Relaxed structures from a DFT study of Ag substituting for Sc at the Σ5 (210)[001] symmetric tilt grain boundary in L12 Al3Sc

They can include metastable forms and reference structures, such as a clean host or a free molecule. Learned potentials proposed many of the starting structures, and made any amorphous part.

A periodic cell (AgAl81Sc26), relaxed in r2SCAN:
108
Lattice="12.2598 0 0 0 12.2598 0 0 0 12.2598" pbc="T T T"
Sc 4.106 0.005 0.003
Sc 8.145 0.004 0.003
Ag 12.255 0.003 0.003
Al 2.03 2.039 0.001
Al 10.223 2.037 0.003
Al 6.126 2.053 0.003
Sc 4.092 4.101 0.003
Sc 8.16 4.101 0.003
Sc 12.255 4.116 0.002
Al 2.043 6.135 0.003
Al 6.125 6.135 0.003
Al 10.207 6.134 0.003
Sc 4.09 8.169 0.003
Sc 8.158 8.169 0.003
Sc 12.255 8.154 0.004
Al 2.027 10.233 0.003
Al 6.125 10.217 0.003
Al 10.221 10.231 0.004
Al 2.025 0.004 2.032
Al 6.125 0.005 2.05
Al 10.226 0.003 2.032
Al 4.076 2.042 2.039
Al 8.177 2.042 2.039
Al 12.255 2.036 2.034
Al 2.033 4.084 2.039
Al 10.218 4.083 2.039
Al 12.256 6.135 2.05
Al 2.032 8.187 2.039
Al 10.218 8.186 2.039
Al 4.074 10.227 2.039
Al 8.175 10.228 2.04
Al 12.254 10.233 2.034
Al 6.126 4.091 2.05
Al 4.082 6.135 2.05
Al 8.167 6.135 2.05
Al 6.125 8.178 2.05
Sc 4.09 0.005 4.096
Sc 8.162 0.004 4.096
Sc 12.254 0.004 4.113
Al 2.032 2.042 4.083
Al 10.219 2.041 4.082
Al 6.125 2.051 4.091
Sc 4.072 4.083 4.081
Sc 8.178 4.082 4.08
Sc 12.255 4.099 4.097
Al 2.042 6.134 4.091
Al 6.125 6.135 4.086
Al 10.208 6.135 4.09
Sc 4.072 8.187 4.08
Sc 8.177 8.187 4.08
Sc 12.255 8.169 4.097
Al 2.032 10.228 4.081
Al 6.125 10.218 4.091
Al 10.219 10.227 4.082
Al 2.043 0.005 6.133
Al 6.125 0.005 6.133
Al 10.207 0.005 6.132
Al 4.083 2.052 6.133
Al 8.167 2.051 6.133
Al 12.255 2.054 6.133
Al 2.042 4.091 6.133
Al 6.125 4.087 6.133
Al 10.208 4.091 6.132
Al 4.079 6.135 6.133
Al 8.171 6.134 6.133
Al 12.255 6.135 6.133
Al 2.042 8.178 6.133
Al 6.125 8.182 6.133
Al 10.208 8.178 6.133
Al 4.083 10.219 6.133
Al 8.167 10.218 6.133
Al 12.255 10.216 6.133
Sc 4.088 0.005 8.169
Sc 8.16 0.005 8.17
Sc 12.256 0.006 8.153
Al 2.032 2.042 8.184
Al 10.218 2.042 8.184
Al 6.125 2.052 8.174
Sc 4.073 4.083 8.185
Sc 8.178 4.083 8.185
Sc 12.255 4.1 8.168
Al 2.043 6.135 8.175
Al 6.125 6.135 8.18
Al 10.208 6.135 8.175
Sc 4.073 8.187 8.185
Sc 8.178 8.187 8.185
Sc 12.255 8.17 8.168
Al 2.031 10.228 8.183
Al 6.125 10.218 8.175
Al 10.218 10.228 8.183
Al 2.025 0.006 10.233
Al 6.126 0.005 10.216
Al 10.225 0.006 10.233
Al 4.075 2.042 10.226
Al 8.176 2.042 10.227
Al 12.256 2.036 10.232
Al 2.033 4.083 10.226
Al 6.125 4.091 10.215
Al 10.218 4.083 10.226
Al 4.083 6.135 10.215
Al 8.169 6.135 10.215
Al 12.254 6.135 10.215
Al 2.032 8.187 10.226
Al 6.124 8.178 10.215
Al 10.218 8.185 10.226
Al 4.073 10.227 10.226
Al 8.174 10.228 10.226
Al 12.255 10.233 10.232

A periodic cell (AgAl126Sc41), relaxed in r2SCAN with the first 24 atoms held:
168
Lattice="12.2598 0 0 0 9.1379 0 0 0 26.415" pbc="T T T"
Al 2.043 1.541 0.216
Al 6.13 1.541 0.216
Al 10.217 1.541 0.216
Sc 0 8.482 0.871
Sc 4.087 8.482 0.871
Sc 8.173 8.482 0.871
Al 2.043 4.019 1.262
Al 6.13 4.019 1.262
Al 10.217 4.019 1.262
Al 0 2.273 1.929
Al 4.087 2.273 1.929
Al 8.173 2.273 1.929
Al 0 6.841 24.487
Al 4.087 6.841 24.487
Al 8.173 6.841 24.487
Al 2.043 8.588 25.153
Al 6.13 8.588 25.153
Al 10.217 8.588 25.153
Sc 0 3.913 25.544
Sc 4.087 3.913 25.544
Sc 8.173 3.913 25.544
Al 2.043 6.11 26.199
Al 6.13 6.11 26.199
Al 10.217 6.11 26.199
Al 2.044 6.924 2.255
Al 6.132 6.925 2.254
Al 10.219 6.923 2.254
Al 2.043 0.46 2.861
Al 6.13 0.463 2.863
Al 10.217 0.459 2.862
Sc 0 5.027 2.977
Sc 4.089 5.029 2.971
Sc 8.171 5.027 2.971
Al -0.001 7.796 3.831
Al 4.085 7.796 3.826
Al 8.174 7.795 3.826
Al 2.042 3.199 3.883
Al 6.128 3.197 3.885
Al 10.214 3.199 3.883
Sc -0.001 1.386 4.744
Sc 4.074 1.382 4.752
Sc 8.183 1.382 4.752
Al 2.045 5.926 4.811
Al 6.13 5.923 4.809
Al 10.213 5.926 4.811
Al 6.128 8.691 5.644
Al 4.08 4.109 5.703
Al 8.176 4.109 5.703
Al 12.258 4.107 5.711
Al 2.033 8.682 5.663
Al 10.226 8.681 5.663
Al 2.03 2.281 6.612
Al 6.128 2.286 6.597
Al 10.227 2.282 6.612
Sc -0.001 6.847 6.595
Sc 4.091 6.853 6.595
Sc 8.168 6.854 6.595
Al 4.076 0.457 7.501
Al 8.181 0.457 7.5
Al 6.129 5.013 7.548
Al -0.001 0.431 7.577
Al 2.037 5.032 7.555
Al 10.221 5.033 7.556
Al 2.011 7.794 8.433
Al 6.128 7.77 8.379
Al 10.246 7.794 8.434
Sc -0.001 3.201 8.454
Sc 4.072 3.19 8.454
Sc 8.186 3.19 8.454
Al 2.006 1.33 9.321
Al 10.252 1.331 9.321
Al 6.129 1.38 9.306
Al 4.1 5.91 9.36
Al 8.158 5.911 9.361
Al 12.257 6.012 9.394
Sc 4.131 8.673 10.218
Sc 8.124 8.675 10.218
Al 2.027 4.103 10.33
Al 6.127 4.088 10.331
Al 10.228 4.105 10.328
Al 2.088 6.777 10.937
Al 10.165 6.778 10.94
Al 6.127 6.747 10.955
Al 12.258 2.203 11.207
Al 4.085 2.285 11.254
Al 8.169 2.286 11.254
Al 2.045 0.511 11.867
Al 10.212 0.511 11.865
Al 6.128 0.572 11.937
Ag 12.258 7.987 11.903
Sc 12.258 5.085 12.302
Sc 4.078 5.154 12.309
Sc 8.177 5.153 12.31
Al 2.016 2.97 12.983
Al 6.125 3.03 12.987
Al 10.235 2.969 12.983
Al 2.17 7.611 13.448
Al 6.128 7.621 13.412
Al 10.086 7.613 13.449
Sc 4.088 0.723 14.064
Sc 8.17 0.727 14.062
Sc 12.258 0.76 14.109
Al 2.056 5.122 14.444
Al 10.203 5.122 14.444
Al 6.13 5.138 14.45
Al 4.112 6.875 15.148
Al 8.144 6.875 15.148
Al 12.258 6.881 15.093
Al 2.054 2.248 15.472
Al 6.129 2.239 15.467
Al 10.205 2.249 15.472
Al 2.045 8.705 16.058
Al 6.131 8.707 16.065
Al 10.216 8.705 16.057
Sc -0.001 4.137 16.166
Sc 4.091 4.134 16.185
Sc 8.167 4.134 16.186
Al -0.001 1.373 17.044
Al 4.088 1.364 17.038
Al 8.17 1.363 17.038
Al 2.042 5.961 17.074
Al 6.13 5.957 17.093
Al 10.218 5.961 17.073
Sc -0.001 7.771 17.941
Sc 4.084 7.771 17.95
Al 2.041 3.237 18.023
Al 6.129 3.231 18.025
Al 10.217 3.238 18.023
Sc 8.175 7.771 17.95
Al 2.041 0.471 18.855
Al 6.129 0.47 18.855
Al 10.218 0.47 18.855
Al 4.081 5.045 18.914
Al 8.175 5.045 18.914
Al 12.258 5.045 18.908
Sc -0.001 2.301 19.814
Sc 4.086 2.301 19.812
Sc 8.172 2.301 19.812
Al 2.04 6.868 19.806
Al 6.129 6.869 19.81
Al 10.218 6.868 19.806
Al -0.001 8.693 20.706
Al 4.085 8.694 20.708
Al 8.173 8.694 20.708
Al 2.041 4.13 20.765
Al 6.128 4.129 20.768
Al 10.216 4.13 20.765
Al 2.042 1.368 21.602
Al 6.129 1.367 21.602
Al 10.216 1.367 21.602
Sc -0.001 5.965 21.669
Sc 4.085 5.965 21.669
Sc 8.173 5.965 21.668
Al 2.041 7.777 22.531
Al 6.128 7.778 22.53
Al 10.215 7.777 22.531
Al 4.085 3.233 22.587
Al 8.173 3.233 22.587
Al 12.259 3.232 22.587
Sc -0.001 0.462 23.442
Sc 4.085 0.462 23.443
Sc 8.173 0.462 23.442
Al 2.04 5.034 23.553
Al 6.127 5.035 23.553
Al 10.213 5.035 23.553
Al 2.042 2.36 24.161
Al 6.129 2.36 24.161
Al 10.216 2.36 24.161

A periodic cell (AgAl126Sc41), relaxed in r2SCAN with the first 24 atoms held:
168
Lattice="12.2598 0 0 0 9.1379 0 0 0 26.415" pbc="T T T"
Al 2.043 1.541 0.216
Al 6.13 1.541 0.216
Al 10.217 1.541 0.216
Sc 0 8.482 0.871
Sc 4.087 8.482 0.871
Sc 8.173 8.482 0.871
Al 2.043 4.019 1.262
Al 6.13 4.019 1.262
Al 10.217 4.019 1.262
Al 0 2.273 1.929
Al 4.087 2.273 1.929
Al 8.173 2.273 1.929
Al 0 6.841 24.487
Al 4.087 6.841 24.487
Al 8.173 6.841 24.487
Al 2.043 8.588 25.153
Al 6.13 8.588 25.153
Al 10.217 8.588 25.153
Sc 0 3.913 25.544
Sc 4.087 3.913 25.544
Sc 8.173 3.913 25.544
Al 2.043 6.11 26.199
Al 6.13 6.11 26.199
Al 10.217 6.11 26.199
Al 2.045 6.916 2.257
Al 6.132 6.916 2.256
Al 10.218 6.915 2.257
Al 2.044 0.453 2.863
Al 6.131 0.454 2.861
Al 10.217 0.452 2.864
Sc 0.001 5.018 2.98
Sc 4.088 5.02 2.976
Sc 8.173 5.019 2.976
Al -0.001 7.783 3.833
Al 4.086 7.784 3.833
Al 8.174 7.784 3.833
Al 2.043 3.188 3.883
Al 6.128 3.188 3.881
Al 10.213 3.188 3.883
Sc -0.001 1.371 4.75
Sc 4.089 1.372 4.749
Sc 8.17 1.372 4.75
Al 2.042 5.911 4.817
Al 6.13 5.916 4.818
Al 10.217 5.911 4.816
Al -0.001 4.093 5.71
Al 4.081 4.097 5.707
Al 8.176 4.098 5.707
Al 2.043 8.669 5.657
Al 6.129 8.669 5.66
Al 10.215 8.67 5.657
Al 2.046 2.267 6.601
Al 6.129 2.266 6.604
Al 10.213 2.266 6.601
Sc -0.001 6.834 6.609
Sc 4.079 6.836 6.611
Sc 8.18 6.836 6.613
Al -0.001 0.433 7.508
Al 4.081 0.435 7.513
Al 8.179 0.435 7.514
Al 2.042 4.99 7.555
Al 6.13 5.014 7.559
Al 10.218 4.989 7.556
Sc 4.098 3.161 8.45
Sc 8.162 3.162 8.45
Al 2.036 7.751 8.424
Al 6.129 7.765 8.408
Al 10.222 7.752 8.425
Sc 0 3.156 8.456
Al 2.043 1.35 9.305
Al 6.13 1.343 9.325
Al 10.217 1.35 9.306
Al 12.258 5.846 9.438
Al 4.093 5.891 9.382
Al 8.165 5.891 9.382
Sc 12.258 8.662 10.234
Al 2.038 4.081 10.346
Al 6.128 4.096 10.332
Al 10.217 4.081 10.344
Sc 4.061 8.663 10.275
Sc 8.196 8.664 10.275
Al 2.038 6.708 10.987
Al 10.217 6.707 10.987
Al 6.126 6.779 10.954
Al 4.096 2.307 11.272
Al 8.16 2.307 11.273
Al 12.258 2.326 11.278
Al 2.029 0.64 11.93
Al 6.129 0.571 11.932
Al 10.229 0.641 11.931
Sc 4.129 5.194 12.32
Sc 8.127 5.196 12.321
Ag 0 6.75 12.677
Al 6.126 3.04 13.002
Al 2.051 3.075 13.007
Al 10.199 3.076 13.007
Al 6.129 7.637 13.419
Al 2.332 7.746 13.403
Al 9.929 7.747 13.403
Sc -0.001 0.718 14.045
Sc 4.122 0.779 14.077
Sc 8.134 0.778 14.078
Al 1.967 5.273 14.335
Al 10.293 5.274 14.334
Al 6.13 5.157 14.469
Al 4.121 6.905 15.168
Al 8.136 6.905 15.167
Al 12.258 6.978 15.249
Al 2.03 2.241 15.457
Al 10.229 2.241 15.458
Al 6.13 2.286 15.485
Sc -0.001 4.166 16.148
Al 2.064 8.737 16.078
Al 6.13 8.736 16.082
Al 10.198 8.738 16.077
Sc 4.064 4.16 16.15
Sc 8.196 4.16 16.151
Al -0.001 1.39 17.032
Al 4.086 1.393 17.04
Al 8.173 1.394 17.041
Al 2.041 5.989 17.056
Al 6.132 5.97 17.097
Al 10.221 5.989 17.057
Al 2.037 3.26 17.999
Al 6.13 3.265 18.019
Al 10.223 3.26 17.999
Sc 0 7.805 17.972
Sc 4.09 7.793 17.962
Sc 8.169 7.794 17.962
Al 2.044 0.494 18.854
Al 6.13 0.497 18.856
Al 10.216 0.495 18.854
Al -0.001 5.066 18.9
Al 4.082 5.06 18.902
Al 8.176 5.061 18.901
Sc -0.001 2.323 19.804
Sc 4.082 2.322 19.805
Sc 8.177 2.321 19.806
Al 2.044 6.885 19.806
Al 6.129 6.884 19.81
Al 10.214 6.884 19.806
Al 0.001 8.714 20.713
Al 4.086 8.711 20.71
Al 8.173 8.711 20.71
Al 2.042 4.146 20.759
Al 6.129 4.144 20.76
Al 10.216 4.146 20.76
Al 2.042 1.385 21.601
Al 6.129 1.383 21.601
Al 10.217 1.385 21.602
Sc -0.001 5.978 21.661
Sc 4.085 5.976 21.665
Sc 8.173 5.976 21.665
Al 2.041 7.788 22.529
Al 6.128 7.787 22.532
Al 10.215 7.788 22.53
Al -0.001 3.245 22.585
Al 4.086 3.243 22.584
Al 8.172 3.244 22.585
Sc 0 0.471 23.445
Sc 4.086 0.47 23.443
Sc 8.174 0.47 23.443
Al 2.04 5.042 23.55
Al 6.127 5.04 23.55
Al 10.214 5.042 23.55
Al 2.042 2.369 24.16
Al 6.129 2.367 24.159
Al 10.216 2.369 24.161

A slab (AgAl126Sc41), relaxed in r2SCAN with the first 24 atoms held:
168
Lattice="12.2598 0 0 0 9.1379 0 0 0 38.92" pbc="T T F"
Al 0.001 6.84 17.536
Al 4.088 6.84 17.536
Al 8.174 6.84 17.536
Al 2.044 8.568 18.208
Al 6.131 8.568 18.208
Al 10.217 8.568 18.208
Sc 0.001 3.914 18.576
Sc 4.088 3.914 18.576
Sc 8.174 3.914 18.576
Al 2.044 6.105 19.265
Al 6.131 6.105 19.265
Al 10.217 6.105 19.265
Al 2.044 1.536 19.653
Al 6.131 1.536 19.653
Al 10.217 1.536 19.653
Sc 0.001 8.483 20.342
Sc 4.088 8.483 20.342
Sc 8.174 8.483 20.342
Al 2.044 3.999 20.71
Al 6.131 3.999 20.71
Al 10.217 3.999 20.71
Al 0.001 2.271 21.382
Al 4.088 2.271 21.382
Al 8.174 2.271 21.382
Al 2.038 7.721 6.492
Al 6.124 7.721 6.492
Al 10.211 7.721 6.492
Sc 4.082 0.464 7.273
Sc 8.169 0.464 7.273
Sc 12.256 0.464 7.273
Al 2.037 5.133 7.479
Al 6.124 5.133 7.479
Al 10.21 5.133 7.479
Al 4.082 6.812 8.112
Al 8.169 6.812 8.112
Al 12.255 6.812 8.112
Al 2.041 2.311 8.267
Al 6.127 2.311 8.267
Al 10.214 2.311 8.267
Al 2.039 8.659 9.12
Al 6.126 8.659 9.12
Al 10.213 8.659 9.12
Sc 4.083 4.131 9.239
Sc 8.169 4.131 9.239
Sc 12.256 4.131 9.239
Al 4.083 1.379 10.037
Al 8.17 1.379 10.037
Al 12.256 1.379 10.037
Al 2.039 5.966 10.127
Al 6.126 5.966 10.127
Al 10.212 5.966 10.127
Al 2.04 3.2 11.014
Al 6.127 3.2 11.014
Al 10.213 3.2 11.015
Sc 4.083 7.79 11.018
Sc 8.169 7.79 11.018
Sc 12.256 7.79 11.018
Al 2.041 0.477 11.906
Al 6.127 0.478 11.906
Al 10.214 0.478 11.906
Al 4.083 5.047 11.952
Al 8.17 5.047 11.952
Al 12.256 5.047 11.952
Sc 4.084 2.3 12.838
Sc 8.17 2.3 12.838
Sc 12.257 2.3 12.838
Al 2.041 6.867 12.859
Al 6.127 6.867 12.859
Al 10.214 6.867 12.859
Al 2.041 4.129 13.799
Al 6.128 4.129 13.799
Al 10.214 4.129 13.799
Al 4.084 8.696 13.765
Al 8.17 8.696 13.765
Al 12.257 8.696 13.765
Al 2.04 1.371 14.645
Al 6.127 1.371 14.644
Al 10.213 1.371 14.645
Sc 4.084 5.965 14.721
Sc 8.171 5.965 14.721
Sc 12.257 5.965 14.721
Al -0.001 3.232 15.619
Al 4.085 3.233 15.619
Al 8.172 3.233 15.619
Al 2.041 7.781 15.587
Al 6.127 7.782 15.586
Al 10.214 7.782 15.586
Sc 0 0.467 16.507
Sc 4.086 0.467 16.506
Sc 8.173 0.467 16.506
Al 2.042 5.037 16.596
Al 6.129 5.037 16.596
Al 10.215 5.037 16.596
Al 2.043 2.37 17.192
Al 6.13 2.37 17.192
Al 10.217 2.37 17.192
Al 2.045 6.943 21.725
Al 6.13 6.943 21.729
Al 10.215 6.942 21.725
Al 2.045 0.47 22.323
Al 6.129 0.471 22.324
Al 10.213 0.47 22.323
Sc 0 5.04 22.411
Sc 4.089 5.04 22.407
Sc 8.171 5.04 22.407
Al 2.044 3.215 23.329
Al 6.127 3.214 23.331
Al 10.211 3.215 23.329
Al -0.001 7.807 23.292
Al 4.085 7.804 23.303
Al 8.173 7.804 23.304
Sc 4.088 1.398 24.202
Sc 8.167 1.398 24.202
Sc 12.258 1.399 24.198
Al 2.046 5.944 24.268
Al 6.128 5.944 24.279
Al 10.21 5.944 24.268
Al 4.089 4.132 25.148
Al 8.165 4.132 25.149
Al 12.257 4.135 25.144
Al 2.046 8.701 25.117
Al 6.128 8.701 25.134
Al 10.209 8.701 25.118
Al 2.048 2.3 26.055
Al 6.128 2.293 26.06
Al 10.209 2.299 26.054
Sc 4.079 6.869 26.092
Sc 8.177 6.869 26.093
Sc 12.258 6.879 26.056
Al 12.257 0.481 26.948
Al 4.09 0.474 26.979
Al 8.164 0.475 26.979
Al 2.039 5.052 27.017
Al 6.128 5.061 27.023
Al 10.218 5.052 27.018
Sc 4.098 3.222 27.883
Sc 8.156 3.223 27.883
Sc 12.256 3.219 27.862
Al 2.031 7.764 27.914
Al 6.127 7.787 27.931
Al 10.224 7.765 27.914
Al 2.041 1.415 28.785
Al 6.128 1.395 28.806
Al 10.212 1.417 28.786
Al 12.258 5.958 28.847
Al 4.069 5.953 28.895
Al 8.185 5.954 28.896
Sc 12.256 8.739 29.638
Sc 4.035 8.713 29.728
Sc 8.22 8.712 29.729
Al 2.057 4.104 29.783
Al 6.127 4.099 29.805
Al 10.197 4.102 29.783
Al 12.255 2.278 30.741
Al 1.967 6.86 30.683
Al 6.127 6.902 30.663
Al 10.29 6.858 30.683
Al 4.067 2.272 30.808
Al 8.186 2.272 30.804
Al 6.125 0.577 31.434
Ag 12.255 4.947 31.443
Al 1.965 0.647 31.458
Al 10.284 0.647 31.461
Sc 4.085 5.06 31.659
Sc 8.168 5.062 31.66
Al 6.127 3.169 32.423
Al 2.027 3.247 32.455
Al 10.219 3.243 32.458

A slab (AgAl126Sc41), relaxed in r2SCAN with the first 24 atoms held:
168
Lattice="12.2598 0 0 0 9.1379 0 0 0 38.92" pbc="T T F"
Al 0.001 6.84 17.536
Al 4.088 6.84 17.536
Al 8.174 6.84 17.536
Al 2.044 8.568 18.208
Al 6.131 8.568 18.208
Al 10.217 8.568 18.208
Sc 0.001 3.914 18.576
Sc 4.088 3.914 18.576
Sc 8.174 3.914 18.576
Al 2.044 6.105 19.265
Al 6.131 6.105 19.265
Al 10.217 6.105 19.265
Al 2.044 1.536 19.653
Al 6.131 1.536 19.653
Al 10.217 1.536 19.653
Sc 0.001 8.483 20.342
Sc 4.088 8.483 20.342
Sc 8.174 8.483 20.342
Al 2.044 3.999 20.71
Al 6.131 3.999 20.71
Al 10.217 3.999 20.71
Al 0.001 2.271 21.382
Al 4.088 2.271 21.382
Al 8.174 2.271 21.382
Al 2.038 7.721 6.491
Al 6.125 7.721 6.491
Al 10.211 7.721 6.492
Sc 4.083 0.465 7.273
Sc 8.169 0.465 7.273
Sc 12.256 0.465 7.273
Al 2.038 5.134 7.479
Al 6.124 5.134 7.479
Al 10.211 5.134 7.479
Al 4.083 6.812 8.111
Al 8.169 6.812 8.111
Al 12.256 6.812 8.111
Al 2.041 2.31 8.267
Al 6.128 2.311 8.267
Al 10.214 2.31 8.267
Al 2.04 8.659 9.119
Al 6.127 8.659 9.119
Al 10.213 8.659 9.119
Sc 4.083 4.131 9.238
Sc 8.17 4.131 9.238
Sc 12.256 4.131 9.238
Al 4.084 1.379 10.037
Al 8.17 1.379 10.037
Al 12.257 1.379 10.037
Al 2.04 5.966 10.127
Al 6.126 5.966 10.127
Al 10.213 5.967 10.127
Al 2.041 3.2 11.014
Al 6.127 3.2 11.014
Al 10.214 3.2 11.014
Sc 4.083 7.79 11.018
Sc 8.17 7.79 11.018
Sc 12.257 7.79 11.018
Al 2.041 0.478 11.905
Al 6.128 0.478 11.906
Al 10.214 0.478 11.905
Al 4.084 5.047 11.952
Al 8.17 5.047 11.952
Al 12.257 5.047 11.952
Sc 4.084 2.3 12.838
Sc 8.171 2.3 12.838
Sc 12.257 2.3 12.838
Al 2.041 6.867 12.859
Al 6.128 6.867 12.859
Al 10.214 6.867 12.858
Al 2.041 4.129 13.798
Al 6.128 4.13 13.799
Al 10.215 4.129 13.798
Al 4.084 8.696 13.765
Al 8.17 8.696 13.765
Al 12.257 8.696 13.765
Al 2.04 1.371 14.644
Al 6.127 1.37 14.644
Al 10.214 1.371 14.644
Sc 4.085 5.965 14.72
Sc 8.171 5.965 14.72
Sc 12.258 5.965 14.72
Al -0.001 3.232 15.618
Al 4.085 3.232 15.619
Al 8.173 3.232 15.619
Al 2.041 7.781 15.586
Al 6.128 7.782 15.586
Al 10.214 7.781 15.586
Sc 0 0.467 16.505
Sc 4.086 0.468 16.506
Sc 8.173 0.467 16.506
Al 2.042 5.037 16.596
Al 6.129 5.038 16.596
Al 10.216 5.037 16.596
Al 2.043 2.37 17.192
Al 6.13 2.37 17.191
Al 10.217 2.369 17.192
Al 2.043 6.943 21.725
Al 6.13 6.943 21.727
Al 10.216 6.943 21.725
Al 2.041 0.47 22.322
Al 6.128 0.471 22.324
Al 10.216 0.47 22.322
Sc -0.001 5.039 22.413
Sc 4.088 5.041 22.407
Sc 8.172 5.041 22.408
Al 2.041 3.215 23.332
Al 6.127 3.216 23.336
Al 10.213 3.215 23.333
Al 4.084 7.806 23.299
Al 8.174 7.806 23.3
Al 12.258 7.806 23.302
Sc 4.074 1.398 24.202
Sc 8.18 1.398 24.202
Sc 12.257 1.402 24.192
Al 2.042 5.946 24.275
Al 6.127 5.941 24.274
Al 10.212 5.946 24.275
Al 2.028 8.702 25.136
Al 6.127 8.704 25.113
Al 10.227 8.702 25.137
Al 4.082 4.132 25.151
Al 8.172 4.132 25.15
Al 12.257 4.127 25.156
Al 2.031 2.295 26.07
Al 6.127 2.31 26.052
Al 10.223 2.295 26.07
Sc 4.082 6.875 26.078
Sc 8.171 6.874 26.079
Sc 12.257 6.868 26.064
Al 4.071 0.487 26.958
Al 8.181 0.487 26.958
Al 12.256 0.455 27.036
Al 6.128 5.045 27.001
Al 2.031 5.066 27.016
Al 10.223 5.067 27.016
Sc 4.069 3.235 27.898
Sc 8.182 3.234 27.898
Sc 12.256 3.236 27.888
Al 6.126 7.769 27.878
Al 1.984 7.812 27.954
Al 10.27 7.811 27.954
Al 1.998 1.363 28.793
Al 6.126 1.417 28.775
Al 10.253 1.36 28.791
Al 4.091 5.954 28.875
Al 8.162 5.953 28.876
Al 12.256 6.045 28.895
Sc 4.128 8.708 29.647
Sc 8.123 8.706 29.647
Al 2.023 4.106 29.784
Al 6.126 4.09 29.794
Al 10.229 4.105 29.785
Al 2.062 6.9 30.607
Al 6.127 6.857 30.645
Al 10.191 6.897 30.612
Al 12.257 2.166 30.728
Al 4.085 2.24 30.785
Al 8.167 2.239 30.785
Al 2.091 0.511 31.4
Al 10.157 0.509 31.396
Al 6.123 0.579 31.438
Sc 4.057 4.995 31.632
Sc 8.195 4.994 31.632
Sc 12.255 5.025 31.644
Ag 12.256 8.152 31.574
Al 1.993 3.103 32.39
Al 10.259 3.1 32.388
Al 6.124 3.151 32.419
